Relaxed structures: amorphous SiO2/HfO2 with an oxide layer of 75% Ho and 25% Sc

Each slab has the added oxide between SiO2 below and HfO2 above. Learned potentials melted, quenched and relaxed it. DFT then relaxed only its middle, for up to 12 steps.

A slab (Hf24Ho6O108Sc2Si24), relaxed in r2SCAN:
164
Lattice="10.5 0 0 0 10.5 0 0 0 29" pbc="T T F"
O 5.556 5.339 5.44
O 2.915 6.08 5.467
O 3.831 10.454 5.48
O 4.749 7.971 5.561
O 6.627 9.704 5.584
O 1.243 9.675 5.715
Si 4.431 6.442 5.946
O 7.293 3.114 5.992
O 9.223 9.119 5.982
Si 5.069 9.499 6.02
O 1.045 4.351 6.101
O 0.517 7.113 6.099
Si 2.395 0.167 6.278
O 1.891 1.73 6.333
O 9.864 2.401 6.404
Si 6.113 4.17 6.439
Si 1.555 5.878 6.357
Si 0.204 8.68 6.491
Si 7.862 9.688 6.66
Si 0.844 2.901 6.837
O 4.822 3.277 6.911
Si 8.362 2.306 6.97
O 8.015 0.734 7.149
O 4.457 6.346 7.56
O 5.171 9.845 7.619
O 6.718 4.893 7.778
O 2.683 10.059 7.765
O 1.917 5.953 7.938
O 7.599 8.615 7.875
O 0.293 8.938 8.098
O 8.348 3.036 8.441
Si 4.509 2.993 8.491
O 0.941 3.118 8.451
Si 3.371 5.82 8.623
Si 4.021 10.445 8.6
O 3.85 1.557 8.69
Si 7.117 3.914 9.021
O 3.652 4.265 9.04
O 5.87 2.966 9.366
Si 7.412 8.697 9.454
Si 10.401 8.686 9.681
O 3.629 6.811 9.871
O 4.036 9.485 9.903
O 7.079 10.208 9.879
Si 1.032 3.431 10.041
O 8.861 8.193 9.975
O 6.175 7.809 10.107
O 7.627 4.776 10.288
O 1.289 4.987 10.435
O 0.867 7.593 10.373
Si 4.542 8.022 10.409
O 0.04 10.093 10.519
O 10.094 2.914 10.591
O 2.229 2.572 10.724
O 7.755 1.705 11.258
Si 0.788 6.254 11.35
Si 6.92 0.33 11.375
O 5.357 0.658 11.632
O 9.715 5.936 11.59
Si 8.326 5.146 11.709
Si 9.103 2.419 11.751
O 4.452 7.979 12.019
Si 0.299 0.037 12.063
O 1.871 0.508 12.201
Si 2.295 2.142 12.296
O 8.623 3.756 12.548
O 7.325 9.698 12.473
O 9.848 1.242 12.595
O 7.383 6.105 12.596
O 1.56 6.61 12.713
Sc 6.424 7.896 12.661
O 3.751 2.106 12.997
O 1.295 3.057 13.112
O 0.263 9.329 13.118
Si 4.82 0.892 13.16
Ho 2.541 8.678 13.18
O 4.233 10.078 13.903
O 6.104 1.353 14.041
O 6.584 7.862 14.544
Ho 7.725 5.96 14.883
O 1.713 8.196 15.034
Ho 0.565 2.741 15.083
O 6.296 4.509 15.106
Hf 0.153 9.61 15.239
Ho 6.793 9.944 15.239
O 1.302 0.708 15.323
O 8.921 0.372 15.427
O 9.56 4.583 15.419
Ho 0.844 6.182 15.393
O 9.504 7.708 15.525
Sc 6.237 2.691 15.558
O 2.089 4.056 15.893
O 6.057 0.895 16.714
O 7.728 2.677 17.041
O 4.659 2.866 17.001
Ho 3.835 0.616 17.059
O 7.754 6.071 17.145
O 2.334 6.336 17.105
O 5.073 9.152 17.061
O 10.236 2.537 17.242
O 7.775 9.474 17.242
Hf 3.53 4.523 17.285
O 4.861 6.097 17.278
O 2.509 9.424 17.309
O 10.3 9.585 17.317
O 10.295 6.069 17.387
Hf 8.833 0.838 17.487
Hf 8.953 4.332 17.499
Hf 8.944 7.787 17.594
Hf 3.656 7.817 17.693
O 2.18 1.072 18.565
Hf 6.142 2.489 18.666
O 2.149 4.255 18.743
Hf 6.283 9.579 18.707
Hf 6.279 5.995 18.755
Hf 1.179 9.67 18.796
Hf 0.952 2.569 18.864
O 7.372 4.258 18.889
Hf 1.107 6.132 18.864
O 7.451 0.87 18.982
O 7.385 7.761 18.979
O 4.871 0.771 19.131
O 10.163 0.82 19.215
O 4.846 4.287 19.184
O 10.111 4.307 19.232
O 2.211 7.823 19.196
O 10.178 7.827 19.232
O 4.893 7.839 19.282
O 0.769 2.558 20.885
O 6.019 2.558 20.883
O 0.771 6.058 20.887
O 6.021 6.06 20.885
O 0.774 9.553 20.89
O 6.021 9.556 20.886
O 3.493 2.566 21.079
O 8.742 2.557 21.077
O 3.491 6.069 21.081
O 8.743 6.061 21.081
O 3.493 9.563 21.08
O 8.745 9.558 21.08
Hf 4.608 0.814 21.366
Hf 9.859 0.809 21.368
Hf 4.608 4.317 21.367
Hf 9.858 4.309 21.367
Hf 4.61 7.815 21.369
Hf 9.862 7.81 21.372
Hf 2.022 2.564 22.469
Hf 7.27 2.557 22.467
Hf 2.022 6.065 22.473
Hf 7.273 6.059 22.47
Hf 2.025 9.562 22.474
Hf 7.274 9.558 22.47
O 0.727 0.814 22.842
O 5.975 0.812 22.841
O 0.727 4.315 22.843
O 5.976 4.313 22.841
O 0.731 7.809 22.848
O 5.981 7.81 22.843
O 3.169 0.816 22.891
O 8.418 0.808 22.892
O 3.169 4.316 22.893
O 8.418 4.306 22.891
O 3.174 7.817 22.9
O 8.423 7.81 22.898

A slab (Hf24Ho6O108Sc2Si24), relaxed in r2SCAN:
164
Lattice="10.5 0 0 0 10.5 0 0 0 29" pbc="T T F"
O 7.792 6.409 5.287
O 9.318 0.576 5.4
O 6.5 4.325 5.44
O 5.131 6.697 5.395
O 0.735 9.336 5.424
O 4.4 3.028 5.477
O 9.634 3.344 5.571
O 7.236 1.981 5.725
O 1.735 3.892 5.662
O 2.828 7.731 5.684
O 10.344 5.91 5.778
Si 6.416 5.857 5.861
Si 5.953 2.95 6.042
O 9.013 8.357 6.04
Si 8.843 1.992 6.06
Si 9.833 9.723 6.137
Si 0.259 4.372 6.181
Si 9.035 6.769 6.242
Si 2.049 9.017 6.282
Si 3.193 3.701 6.39
O 2.794 10.474 6.389
Si 3.943 6.858 6.497
O 3.531 5.275 6.871
O 3.059 2.506 7.512
O 6.294 5.914 7.491
O 9.304 1.963 7.629
O 5.747 2.725 7.631
Si 2.815 0.906 7.742
O 4.352 7.884 7.734
O 9.842 10.011 7.737
O 0.318 4.396 7.808
O 8.743 6.346 7.815
O 1.593 8.544 7.764
O 1.346 0.961 8.433
Si 10.226 0.905 8.463
O 3.918 0.04 8.627
Si 7.461 5.685 8.593
O 7.516 4.09 8.91
Si 4.207 8.952 8.95
Si 6.329 2.995 9.08
O 1.417 6.415 9.157
Si 0.564 5.024 9.307
Si 1.546 8.011 9.291
O 6.937 1.684 9.783
O 5.002 3.674 9.769
O 5.576 8.694 9.757
O 7.247 6.576 9.927
O 3.027 8.387 9.937
O 9.597 1.038 9.952
O 1.499 4.021 10.233
O 9.793 5.332 10.222
O 0.473 8.804 10.206
Si 6.048 7.399 10.605
Si 8.163 1.109 10.728
O 4.869 6.209 10.796
Si 4.885 4.569 11.092
O 7.806 10.244 11.435
Si 1.959 3.82 11.773
O 8.295 2.266 11.893
O 6.161 4.05 11.918
O 3.482 4.464 11.884
Si 0.483 8.723 11.869
O 1.432 7.417 12.129
O 6.249 7.897 12.092
Ho 9.815 6.074 12.196
O 9.476 8.225 12.328
O 1.814 2.388 12.377
Si 7.459 3.373 12.648
Ho 3.625 7.176 12.639
O 0.92 10.006 12.694
O 1.135 4.84 12.828
Sc 7.63 9.023 12.948
O 8.316 4.711 12.965
O 3.771 0.621 13.787
O 5.128 6.029 13.802
Ho 1.727 0.968 13.907
O 6.394 10.334 13.991
O 6.83 3.072 14.131
O 4.289 8.564 14.217
O 7.727 7.099 14.321
Hf 6.805 5.275 14.443
Si 1.389 5.42 14.392
Si 4.816 10.083 14.385
O 0.063 6.389 14.513
O 2.659 6.402 14.477
O 1.493 4.274 15.472
O 8.844 1.273 15.573
Ho 6.804 1.465 15.637
Hf 9.146 7.038 15.723
O 8.384 5.085 15.828
Ho 4.398 6.843 15.755
O 8.914 8.988 15.854
O 4.966 10.422 15.996
O 1.22 0.223 16.159
O 5.759 5.112 16.179
Hf 9.737 0.026 16.735
O 6.343 7.795 17.347
O 3.52 8.344 17.436
O 7.084 3.009 17.467
O 3.675 5.747 17.531
Ho 1.889 4.408 17.598
Hf 8.75 4.373 17.612
O 3.733 3.142 17.657
O 10.461 3.381 17.668
O 9.736 6.283 17.663
O 0.296 8.886 17.762
Hf 5.357 9.527 17.762
Hf 2.096 9.838 17.831
O 6.728 0.413 17.916
Hf 5.346 4.482 18.036
O 9.147 0.891 18.544
O 3.918 0.194 18.58
O 7.301 5.332 18.617
O 1.598 0.926 18.892
O 1.631 6.109 19.047
Hf 7.323 1.858 19.148
Hf 3.439 7.049 19.149
Hf 0.093 7.464 19.129
Hf 3.413 1.993 19.243
Hf 6.883 7.153 19.213
Sc 0.066 2.176 19.266
O 5.121 5.915 19.517
O 5.402 2.91 19.616
O 8.695 8.102 19.648
O 1.87 3.304 19.689
O 8.744 3.25 19.671
O 5.293 8.517 19.653
O 1.924 8.578 19.652
O 0.046 2.004 21.332
O 3.543 2.005 21.332
O 7.044 2.006 21.334
O 0.046 7.256 21.324
O 3.547 7.257 21.324
O 7.048 7.257 21.326
O 0.046 4.531 21.522
O 3.543 4.531 21.519
O 7.045 4.533 21.521
O 0.046 9.783 21.521
O 3.551 9.784 21.521
O 7.049 9.786 21.518
Hf 1.794 3.414 21.814
Hf 5.293 3.417 21.811
Hf 8.794 3.416 21.813
Hf 1.798 8.668 21.804
Hf 5.299 8.668 21.805
Hf 8.796 8.668 21.807
Hf 0.046 0.751 22.916
Hf 3.548 0.752 22.915
Hf 7.048 0.752 22.915
Hf 0.047 6.004 22.909
Hf 3.545 6.004 22.907
Hf 7.046 6.005 22.909
O 1.794 2.045 23.29
O 5.291 2.049 23.288
O 8.798 2.047 23.288
O 1.796 4.855 23.339
O 5.294 4.859 23.333
O 8.795 4.857 23.336
O 1.795 7.297 23.277
O 5.296 7.3 23.279
O 8.799 7.298 23.281
O 1.799 10.102 23.334
O 5.301 10.105 23.337
O 8.794 10.103 23.339

A slab (Hf24Ho6O108Sc2Si24), relaxed in r2SCAN:
164
Lattice="10.5 0 0 0 10.5 0 0 0 29" pbc="T T F"
O 3.676 7.601 5.255
O 3.082 10.198 5.388
O 2.661 4.949 5.545
O 5.307 5.463 5.47
O 2.122 2.226 5.551
O 0.123 4.007 5.746
O 5.762 9.239 5.761
Si 3.829 6.07 5.852
Si 4.127 9.036 5.934
O 0.396 0.261 5.979
O 7.866 4.524 6.004
O 7.292 7.121 5.995
Si 1.979 0.696 6.127
O 8.884 2.026 6.104
Si 1.704 3.715 6.108
O 8.358 9.813 6.058
Si 9.169 3.607 6.429
Si 6.698 5.622 6.351
Si 7.172 8.71 6.427
Si 9.377 0.523 6.557
O 3.804 6.419 7.435
O 4.008 9.13 7.55
O 2.336 0.606 7.722
O 1.901 3.538 7.711
O 6.119 5.39 7.902
O 9.402 3.874 8.014
O 7.287 8.563 8.061
O 9.405 0.626 8.184
O 8.967 6.445 8.298
Si 3.455 10.267 8.546
Si 4.685 5.792 8.626
Si 9.754 5.168 8.919
O 0.86 5.498 8.971
Si 8.414 7.812 8.972
O 4.608 0.813 9.069
Si 2.036 4.361 9.101
O 3.62 4.76 9.266
O 9.583 8.843 9.397
O 2.666 9.324 9.634
Si 9.333 10.468 9.6
O 5.128 6.888 9.762
O 7.805 0.239 10.073
O 9.328 4.657 10.394
O 7.852 7.321 10.401
O 1.672 3.562 10.463
Si 4.466 1.294 10.705
O 10.324 0.349 10.774
O 3.994 2.782 11.136
Si 2.849 9.454 11.229
Si 4.869 7.318 11.295
O 3.221 0.506 11.381
O 7.88 2.519 11.439
Si 7.417 0.944 11.488
O 5.799 0.951 11.512
O 4.314 8.802 11.621
Si 8.607 3.969 11.691
Si 2.526 3.162 11.785
O 3.674 6.364 11.762
Si 7.688 6.767 11.902
O 7.501 5.168 11.999
O 1.719 8.898 12.222
O 6.206 7.417 12.272
Ho 9.93 9.433 12.251
O 1.644 2.113 12.647
O 7.914 10.396 12.632
O 2.758 4.294 12.915
O 8.828 7.443 12.857
O 9.546 3.794 12.96
Si 3.504 5.693 13.222
O 0.323 0.058 13.848
O 4.931 5.597 13.89
Si 1.506 1.266 13.995
O 2.477 6.542 14.176
Ho 6.119 9.137 14.174
O 2.768 0.417 14.448
Ho 2.312 8.812 14.46
O 5.962 0.551 14.992
Ho 9.294 3.555 15.009
O 8.548 1.145 15.055
O 7.97 5.287 15.051
Ho 9.313 6.859 15.067
O 0.723 2.006 15.255
O 4.306 8.507 15.296
O 0.213 5.138 15.459
O 7.624 8.384 15.542
Ho 5.942 5.12 15.631
O 0.363 8.643 15.621
Hf 10.083 0.215 15.813
Si 7.082 1.308 15.783
Sc 2.092 5.359 15.827
O 7.013 2.947 15.971
O 3.841 4.197 16.015
O 2.179 6.934 17.196
O 5.867 6.865 17.202
O 7.338 0.882 17.349
Sc 4.122 8.229 17.288
O 9.989 1.45 17.416
O 9.3 6.94 17.381
O 9.347 9.538 17.498
Hf 7.485 8.283 17.608
O 2.2 9.507 17.561
O 2.004 4.414 17.742
O 5.734 9.35 17.739
Hf 3.894 3.353 17.787
O 9.188 3.952 17.773
O 5.798 4.397 17.785
Hf 0.545 8.241 17.764
O 2.452 1.916 18.039
Hf 7.287 3 18.144
Hf 0.581 2.963 18.247
O 5.281 2.014 18.38
Hf 2.176 0.269 19.148
Hf 5.937 0.294 19.118
Hf 9.246 0.426 19.133
Hf 9.226 5.66 19.074
Hf 5.755 5.898 19.134
O 4.002 6.989 19.118
Hf 2.287 5.873 19.164
O 7.52 6.919 19.201
O 0.511 6.874 19.282
O 0.477 9.553 19.525
O 7.63 9.571 19.523
O 7.691 1.695 19.604
O 3.916 4.428 19.563
O 7.489 4.445 19.646
O 4.017 10.049 19.612
O 0.473 1.61 19.674
O 0.43 4.4 19.678
O 2.261 0.313 21.27
O 5.761 0.316 21.265
O 9.252 0.315 21.267
O 2.263 5.565 21.275
O 5.766 5.567 21.277
O 9.255 5.566 21.279
O 2.266 3.036 21.464
O 5.762 3.039 21.469
O 9.261 3.039 21.466
O 2.264 8.286 21.466
O 5.767 8.285 21.469
O 9.263 8.285 21.466
Hf 0.514 4.152 21.756
Hf 4.014 4.152 21.757
Hf 7.512 4.155 21.76
Hf 0.513 9.4 21.752
Hf 4.016 9.399 21.75
Hf 7.514 9.401 21.75
Hf 2.263 1.563 22.854
Hf 5.762 1.561 22.853
Hf 9.26 1.565 22.852
Hf 2.265 6.815 22.858
Hf 5.766 6.814 22.863
Hf 9.263 6.816 22.862
O 0.506 0.268 23.223
O 4.016 0.266 23.223
O 7.509 0.268 23.224
O 0.515 5.518 23.23
O 4.014 5.518 23.232
O 7.511 5.519 23.241
O 0.514 2.709 23.276
O 4.011 2.708 23.283
O 7.512 2.71 23.283
O 0.514 7.961 23.281
O 4.015 7.96 23.281
O 7.517 7.963 23.285

A slab (Hf24Ho6O108Sc2Si24), relaxed in r2SCAN:
164
Lattice="10.5 0 0 0 10.5 0 0 0 29" pbc="T T F"
O 2.317 4.683 5.13
O 4.77 3.497 5.323
O 10.159 4.002 5.292
O 4.715 6.122 5.401
O 7.372 3.883 5.682
Si 3.841 4.795 5.722
O 1.594 2.268 5.904
Si 1.159 3.825 5.919
O 6.919 7.622 5.934
O 6.469 1.469 6.156
Si 6.066 3.047 6.207
Si 8.874 3.632 6.244
O 2.811 0.039 6.276
O 8.157 9.908 6.277
Si 5.41 7.195 6.411
O 8.982 2.022 6.537
O 4.389 8.449 6.479
O 9.612 7.793 6.691
Si 7.846 0.887 6.833
Si 8.081 8.376 6.818
Si 2.26 1.358 7.053
Si 3.17 9.232 7.17
O 3.602 4.779 7.322
O 1.856 8.238 7.336
O 1.033 4.197 7.505
O 8.996 4.578 7.567
O 5.712 3.369 7.778
Si 0.318 7.854 7.812
O 3.384 2.216 7.865
O 5.585 6.609 7.926
O 1.217 0.791 8.155
Si 4.162 3.597 8.264
O 7.768 0.681 8.419
Si 10.361 4.846 8.419
O 7.567 8.204 8.377
O 3.718 9.927 8.546
O 0.245 6.421 8.585
O 10.392 9.069 8.788
Si 6.332 7.398 9.125
Si 0.34 0.045 9.291
O 4.121 4.041 9.771
O 9.574 0.852 9.936
O 10.332 4.112 9.858
O 5.339 8.434 9.861
Si 4.724 9.931 9.855
Si 7.676 0.304 9.965
O 6.009 0.416 9.975
O 6.818 6.359 10.227
O 1.151 10.265 10.688
O 2.025 3.192 11.066
O 3.788 10.344 11.116
Si 3.482 3.909 11.238
Si 0.503 3.713 11.29
O 8.037 10.15 11.362
Si 6.983 6.262 11.842
Si 2.361 9.895 11.76
O 4.505 2.864 12.035
O 3.397 5.285 11.998
O 8.607 6.204 11.99
O 2.404 8.356 12.105
Ho 9.916 0.587 12.207
O 10.194 2.67 12.193
O 0.555 5.121 12.161
O 6.306 4.866 12.299
O 6.367 7.464 12.682
O 1.917 0.357 12.989
Si 5.711 3.568 12.999
Si 9.787 5.809 12.989
O 6.958 2.549 13.178
Ho 2.264 6.597 13.171
O 0.104 7.055 13.655
O 5.783 0.276 13.818
Ho 3.537 1.622 13.908
O 8.533 0.642 13.958
Sc 6.55 8.833 14.044
Si 7.025 1.275 14.184
O 9.295 4.906 14.219
O 2.09 3.245 14.358
O 4.882 3.545 14.356
Sc 0.198 3.477 14.921
O 3.296 6.463 15.134
O 8.184 8.573 15.064
O 5.417 8.245 15.61
Ho 9.599 7.032 15.653
O 6.97 1.496 15.807
Ho 3.415 4.156 15.858
O 0.114 1.736 15.985
O 3.94 1.778 16.013
Si 4.62 6.897 15.974
O 5.461 5.516 16.093
Ho 9.042 10.441 16.075
O 0.568 4.955 16.198
O 0.078 8.878 16.296
Hf 5.459 1.76 17.252
O 4.41 7.177 17.605
O 4.615 3.62 17.657
O 7.544 9.931 17.666
Hf 0.958 1.667 17.832
O 2.105 3.482 17.758
O 9.853 6.803 17.802
O 4.894 10.361 17.756
O 7.134 3.486 17.874
O 7.113 6.896 17.901
O 2.051 10.349 17.884
O 1.825 6.903 18.038
Hf 5.981 5.126 18.088
Hf 5.938 8.666 18.084
Hf 0.632 5.107 18.241
Hf 0.712 8.668 18.193
O 10 0.294 18.251
O 10.128 3.085 18.465
O 4.539 1.738 19.298
Hf 3.381 3.433 19.394
Hf 8.426 3.469 19.42
Hf 8.545 6.89 19.395
Hf 3.291 6.973 19.422
Hf 8.465 10.273 19.43
Hf 3.451 10.447 19.354
O 4.501 5.272 19.505
O 9.728 8.604 19.587
O 4.541 8.655 19.602
O 9.662 5.196 19.661
O 2.006 1.704 19.801
O 7.64 1.608 19.855
O 1.982 5.103 19.872
O 7.187 5.175 19.87
O 2.024 8.7 19.891
O 7.166 8.656 19.862
O 3.171 3.411 21.535
O 8.422 3.408 21.538
O 3.167 6.918 21.533
O 8.419 6.907 21.537
O 3.173 10.409 21.53
O 8.425 10.403 21.538
O 0.646 3.411 21.726
O 5.899 3.41 21.732
O 0.643 6.912 21.726
O 5.894 6.91 21.729
O 0.648 10.41 21.725
O 5.899 10.409 21.731
Hf 1.764 1.66 22.016
Hf 7.014 1.659 22.024
Hf 1.76 5.163 22.017
Hf 7.011 5.161 22.023
Hf 1.763 8.661 22.015
Hf 7.012 8.659 22.022
Hf 4.427 3.409 23.119
Hf 9.679 3.408 23.119
Hf 4.424 6.911 23.117
Hf 9.677 6.909 23.119
Hf 4.426 10.408 23.116
Hf 9.681 10.406 23.118
O 0.328 1.658 23.539
O 3.135 1.662 23.487
O 5.575 1.659 23.545
O 8.388 1.661 23.494
O 0.325 5.16 23.542
O 3.131 5.165 23.488
O 5.572 5.16 23.545
O 8.385 5.161 23.492
O 0.327 8.66 23.541
O 3.134 8.666 23.488
O 5.574 8.657 23.544
O 8.385 8.658 23.495

A slab (Hf24Ho6O108Sc2Si24), relaxed in r2SCAN:
164
Lattice="10.5 0 0 0 10.5 0 0 0 29" pbc="T T F"
O 1.498 8.148 5.101
O 4.139 8.991 5.231
O 9.318 9.075 5.203
O 3.448 6.298 5.521
O 6.758 9.815 5.471
Si 2.994 7.885 5.704
Si 0.307 8.926 5.892
O 0.81 10.486 5.995
Si 8.231 9.89 6.129
Si 5.265 9.789 6.157
O 5.073 0.924 6.331
O 8.931 0.849 6.521
O 4.364 3.748 6.562
O 0.397 2.699 6.773
Si 3.603 5.219 6.782
Si 0.012 1.104 6.884
Si 4.455 2.186 7.168
O 2.082 4.79 7.212
O 2.825 8.132 7.312
O 10.45 8.149 7.311
O 2.952 1.601 7.367
O 5.263 8.869 7.534
O 8.076 9.159 7.562
Si 1.056 3.74 7.882
O 4.382 6.175 7.89
O 8.307 6.559 7.982
Si 9.045 8.014 8.14
Si 4.171 7.804 8.17
O 0.596 0.721 8.382
O 5.297 2.321 8.567
Si 2.056 1.378 8.7
O 6.665 4.502 8.682
O 10.365 4.466 8.689
O 1.808 2.915 9.116
Si 7.484 5.833 9.221
O 3.038 0.318 9.517
Si 6.113 3.274 9.578
O 3.52 8.084 9.665
O 9.2 8.457 9.677
O 6.378 6.886 9.9
Si 10.219 5.037 10.239
O 8.62 5.454 10.322
O 5.443 9.383 10.337
Si 3.818 9.63 10.312
O 7.28 2.489 10.356
O 0.726 6.292 10.465
O 5.089 3.938 10.65
O 8.351 0.217 11.006
Si 6.056 8.01 11.076
Si 8.757 9.162 11.051
O 0.054 3.935 11.381
Ho 2.365 6.998 11.506
Si 7.359 1.403 11.585
O 2.99 2.459 11.641
O 7.486 8.405 11.716
Si 4.005 3.722 11.794
O 3.196 9.593 11.772
O 2.974 4.978 11.938
O 5.874 1.032 12.041
O 10.057 8.866 11.986
O 5.066 7.566 12.286
Sc 1.389 3.445 12.663
O 8.227 2.029 12.841
Ho 3.92 0.838 12.991
O 4.679 3.448 13.283
O 1.167 7.182 13.414
Si 10.297 8.079 13.359
O 9.03 7.119 13.704
O 8.826 4.393 13.873
O 2.42 2.133 14.13
Si 8.893 2.769 14.091
O 0.026 2.416 14.211
Ho 4.801 8.48 14.326
O 2.885 9.475 14.256
O 1.837 4.688 14.404
O 0.062 9.249 14.46
Si 8.754 5.815 14.638
O 5.313 0.043 14.658
Hf 3.685 3.913 14.939
Si 1.537 9.525 15.12
O 4.086 5.932 15.298
O 7.297 5.946 15.331
Si 1.273 2.048 15.44
O 8.112 2.387 15.479
Hf 1.375 6.234 15.549
O 1.389 0.454 15.838
O 9.943 5.839 15.757
Ho 6.168 1.36 16.097
O 5.307 3.652 16.218
O 1.694 8.243 16.152
O 2.542 2.894 16.308
O 5.67 7.979 16.298
Hf 5.722 5.899 16.475
O 0.277 2.569 16.742
O 1.834 5.69 17.363
Ho 8.839 3.284 17.487
O 4.513 1.505 17.777
O 7.074 10.148 17.829
O 7.034 2.2 17.997
Hf 1.685 3.608 18.006
O 6.909 4.847 17.962
O 10.483 10.142 18.128
Hf 5.555 8.741 18.19
O 3.694 9.503 18.227
O 3.653 4.246 18.34
Ho 1.628 8.672 18.334
O 10.388 4.401 18.439
Sc 8.841 8.994 18.401
Hf 5.376 3.272 18.485
O 4.945 6.753 18.476
O 10.125 7.504 18.601
O 7.269 7.763 18.984
O 1.915 1.918 19.182
O 9.045 1.983 19.405
Hf 3.726 0.662 19.474
Hf 0.203 0.867 19.644
Hf 7.183 0.906 19.607
Hf 3.5 5.804 19.632
Hf 0.224 5.934 19.631
Hf 7.058 5.945 19.66
O 2.039 7.132 19.756
O 5.489 9.923 20.028
O 5.414 2.003 20.06
O 1.852 4.613 20.105
O 8.783 10.002 20.128
O 1.878 10.055 20.122
O 5.402 4.785 20.153
O 8.806 5.198 20.156
O 0.13 0.692 21.765
O 3.615 0.684 21.759
O 7.135 0.686 21.764
O 0.132 5.941 21.759
O 3.631 5.937 21.762
O 7.113 5.94 21.764
O 3.624 3.408 21.946
O 0.125 3.418 21.962
O 7.12 3.414 21.952
O 0.13 8.664 21.951
O 3.628 8.66 21.954
O 7.131 8.664 21.961
Hf 1.878 4.531 22.243
Hf 5.37 4.533 22.247
Hf 8.872 4.529 22.245
Hf 1.879 9.782 22.245
Hf 5.378 9.775 22.243
Hf 8.882 9.783 22.251
Hf 0.126 1.945 23.348
Hf 3.622 1.944 23.34
Hf 7.123 1.947 23.342
Hf 0.13 7.197 23.342
Hf 3.627 7.193 23.346
Hf 7.126 7.193 23.348
O 1.874 0.653 23.72
O 5.372 0.653 23.707
O 8.88 0.655 23.722
O 1.879 5.904 23.714
O 5.372 5.901 23.725
O 8.875 5.904 23.711
O 1.879 3.096 23.771
O 5.37 3.094 23.771
O 8.868 3.094 23.77
O 1.877 8.346 23.772
O 5.377 8.343 23.773
O 8.882 8.344 23.774

A slab (Hf24Ho6O108Sc2Si24), relaxed in r2SCAN:
164
Lattice="10.5 0 0 0 10.5 0 0 0 29" pbc="T T F"
O 9.98 6.447 5.085
O 8.835 9.25 5.105
O 1.002 4.284 5.431
O 8.344 1.584 5.512
Si 9.176 7.733 5.723
O 3.7 4.014 5.848
O 8.813 4.104 5.826
O 4.013 0.08 5.886
Si 10.143 5.045 5.925
O 7.734 7.048 5.915
O 5.351 8.254 5.879
Si 8.335 0.041 6.034
O 2.123 1.965 5.951
O 6.27 3.27 6.096
Si 7.845 2.907 6.347
Si 2.203 3.553 6.256
O 1.362 9.98 6.31
O 6.756 10.362 6.373
Si 2.582 0.539 6.539
O 5.545 5.747 6.466
Si 5.262 9.753 6.502
Si 6.294 7.138 6.596
Si 5.084 4.227 6.664
O 10.095 8.07 7.02
O 9.394 0.018 7.289
Si 0.196 9.522 7.375
O 10.331 5.324 7.527
O 1.98 3.914 7.844
O 7.871 2.614 7.962
O 2.798 0.661 8.138
O 6.611 7.559 8.143
O 4.989 9.603 8.089
O 4.756 4.007 8.234
Si 0.583 4.335 8.574
O 10.26 2.956 8.747
O 0.914 9.46 8.824
Si 6.17 8.86 8.972
O 7.583 9.618 9.208
Si 8.787 2.514 9.29
Si 2.948 0.999 9.729
Si 4.27 3.869 9.748
O 3.422 2.52 9.893
O 0.81 5.211 9.91
O 8.955 1.088 9.994
O 3.381 5.144 10.193
Si 0.888 9.689 10.415
O 4.04 0.101 10.51
O 1.523 0.725 10.522
O 8.019 3.327 10.488
O 5.552 8.752 10.473
Si 8.444 10.152 10.488
O 5.512 3.909 10.788
O 6.138 1.396 10.874
O 9.84 9.468 10.932
Si 1.977 5.032 11.048
O 1.858 8.679 11.114
Si 5.546 10.386 11.209
Si 6.652 2.884 11.276
O 1.684 3.612 11.696
O 7.361 9.979 11.712
Ho 3.64 7.935 11.837
O 2.21 6.188 12.164
O 5.081 9.928 12.706
O 6.837 2.962 12.894
Sc 1.541 2.458 13.208
O 5.399 7.3 13.299
O 2.904 1.173 13.688
Ho 6.976 9.02 13.723
O 2.928 8.474 13.807
O 5.25 4.735 14.097
Si 6.45 3.649 14.314
Ho 1.755 6.294 14.31
O 8.417 7.313 14.291
Hf 3.825 10.123 14.347
O 8.964 10.062 14.275
O 10.304 2.128 14.4
O 1.999 3.948 14.443
O 10.162 5.314 14.489
Si 5.165 6.332 14.56
O 7.729 4.528 14.83
Si 8.693 5.844 14.955
Si 9.707 0.777 15.067
O 3.724 6.181 15.346
O 5.83 10.196 15.254
O 5.77 2.653 15.403
Sc 0.339 3.825 15.832
O 6.145 6.753 15.752
O 1.047 7.721 15.798
Ho 9.651 8.516 15.798
O 0.467 10.499 15.825
Ho 3.524 3.952 15.981
O 3.563 0.17 16.299
O 8.63 1.095 16.254
O 8.962 6.25 16.533
O 1.583 5.285 16.554
O 1.773 2.644 16.73
Hf 5.503 1.06 16.831
Hf 1.863 0.795 17.185
O 4.141 2.381 17.57
Hf 1.455 6.95 17.588
O 9.858 3.344 17.705
Ho 5.189 6.763 17.655
O 3.232 7.913 17.921
O 10.142 8.212 17.936
O 7.124 7.98 17.998
O 6.945 2.238 18.059
Hf 8.878 1.582 18.154
O 3.771 4.973 18.182
O 6.71 5.373 18.35
O 0.181 0.523 18.454
Hf 8.56 6.569 18.496
O 5.466 10.281 18.482
O 0.248 5.904 18.861
O 2.736 0.401 18.971
Hf 3.497 3.34 19.193
O 8.412 10.461 19.342
Hf 6.999 3.777 19.47
Hf 10.366 4.1 19.535
Hf 3.433 9.183 19.48
Hf 6.823 9.23 19.486
Hf 10.24 9.388 19.552
O 1.612 3.074 19.922
O 8.595 5.116 19.874
O 1.579 8.378 19.938
O 8.751 2.664 19.992
O 5.149 8.059 19.998
O 5.219 2.971 20.072
O 8.672 8.008 20.06
O 3.393 4.016 21.655
O 6.897 4.021 21.657
O 10.394 4.018 21.652
O 3.408 9.27 21.663
O 6.903 9.272 21.668
O 10.399 9.267 21.664
O 10.399 1.493 21.846
O 3.399 6.747 21.85
O 3.399 1.494 21.853
O 6.899 1.498 21.859
O 6.899 6.748 21.857
O 10.399 6.746 21.851
Hf 1.648 2.612 22.137
Hf 5.148 2.612 22.143
Hf 8.65 2.613 22.14
Hf 1.65 7.863 22.145
Hf 5.151 7.864 22.149
Hf 8.65 7.866 22.15
Hf 3.4 0.028 23.244
Hf 6.901 0.03 23.248
Hf 10.401 0.03 23.242
Hf 3.395 5.277 23.236
Hf 6.897 5.277 23.241
Hf 10.397 5.276 23.235
O 1.646 3.987 23.605
O 5.146 3.987 23.611
O 8.648 3.988 23.609
O 1.652 9.238 23.614
O 5.151 9.24 23.619
O 8.651 9.239 23.622
O 1.647 1.18 23.668
O 5.147 1.18 23.673
O 8.654 1.181 23.67
O 1.648 6.426 23.666
O 5.145 6.426 23.672
O 8.65 6.427 23.67
